Relaxed structures from a DFT study of H on S's site in free-standing monolayer 1T-HfS2

They can include metastable forms and reference structures, such as a clean host or a free molecule. Learned potentials proposed many of the starting structures, and made any amorphous part.

A slab (HHf36S71, net moment 1 μB), relaxed in rev-vdW-DF2:
108
Lattice="21.7761 0 0 -10.888 18.8586 0 0 0 19" pbc="T T F"
S 1.849 1.026 7.921
S 19.926 1.026 7.923
S 0 4.23 7.92
S 3.671 4.215 7.99
S 18.107 4.213 7.991
S 10.888 16.714 7.995
S 5.469 1.062 8.066
S 9.08 1.061 8.122
S 12.698 1.061 8.123
S 16.308 1.061 8.068
S 7.263 4.201 8.129
S 10.888 4.203 8.142
S 14.514 4.201 8.128
S -1.84 7.348 8.064
S 1.841 7.348 8.064
S 5.455 7.332 8.128
S 16.321 7.332 8.128
S -3.645 10.476 8.121
S 0 10.481 8.093
S 3.645 10.476 8.12
S 7.27 10.472 8.143
S 14.507 10.472 8.144
S -5.454 13.608 8.123
S -1.818 13.618 8.117
S 1.819 13.619 8.117
S 5.454 13.609 8.123
S 9.082 13.612 8.134
S 12.695 13.612 8.134
S -7.26 16.733 8.069
S 7.26 16.733 8.071
S -3.626 16.761 8.096
S 0 16.767 8.118
S 3.627 16.761 8.098
S 9.078 7.337 8.167
S 12.698 7.337 8.167
S 10.888 10.474 8.17
Hf 1.861 3.17 9.273
Hf 19.917 3.168 9.276
Hf 10.888 18.807 9.277
Hf 3.627 0.001 9.455
Hf 18.149 0.002 9.459
Hf 16.321 3.133 9.549
Hf -3.625 6.3 9.548
Hf 0.001 6.284 9.452
Hf -1.811 9.43 9.542
Hf 1.811 9.43 9.541
Hf -5.442 15.718 9.544
Hf 5.442 15.718 9.547
Hf -3.63 18.855 9.544
Hf 3.631 18.855 9.546
Hf 10.888 -0.001 9.569
Hf 5.455 3.132 9.551
Hf 9.076 3.145 9.586
Hf 12.7 3.144 9.587
Hf 3.627 6.301 9.55
Hf 7.256 6.284 9.6
Hf 10.888 6.289 9.621
Hf 14.521 6.285 9.598
Hf -5.447 9.431 9.586
Hf 5.447 9.431 9.585
Hf 9.075 9.428 9.622
Hf 12.701 9.428 9.622
Hf -7.258 12.569 9.591
Hf -3.629 12.573 9.569
Hf 0 12.573 9.562
Hf 3.629 12.573 9.57
Hf 7.259 12.569 9.589
Hf 10.888 12.576 9.606
Hf -9.06 15.711 9.555
Hf -1.814 15.715 9.564
Hf 1.814 15.715 9.564
Hf 9.059 15.712 9.555
H -0.002 2.096 10.019
S 3.504 2.113 10.882
S 18.273 2.113 10.884
S -1.765 5.122 10.881
S 1.766 5.122 10.881
S -9.15 17.913 10.885
S 9.151 17.912 10.886
S 7.223 2.088 11.018
S 10.888 2.089 11.032
S 14.554 2.089 11.019
S 5.407 5.218 11.006
S 16.37 5.217 11.004
S 0 8.33 10.961
S -3.604 8.353 11.017
S 3.605 8.354 11.017
S -5.436 11.527 11.033
S -1.811 11.511 11.007
S 1.811 11.511 11.007
S 5.437 11.527 11.032
S -7.269 14.703 11.022
S -3.638 14.676 11.008
S 0 14.667 11.018
S 3.638 14.676 11.01
S 7.27 14.702 11.022
S 10.888 14.71 11.012
S -5.488 17.837 10.963
S -1.827 17.815 11.008
S 1.827 17.815 11.009
S 5.488 17.837 10.967
S 9.061 5.227 11.052
S 12.715 5.227 11.052
S 7.242 8.377 11.052
S 10.888 8.381 11.08
S 14.534 8.376 11.052
S 9.068 11.54 11.055
S 12.707 11.539 11.056
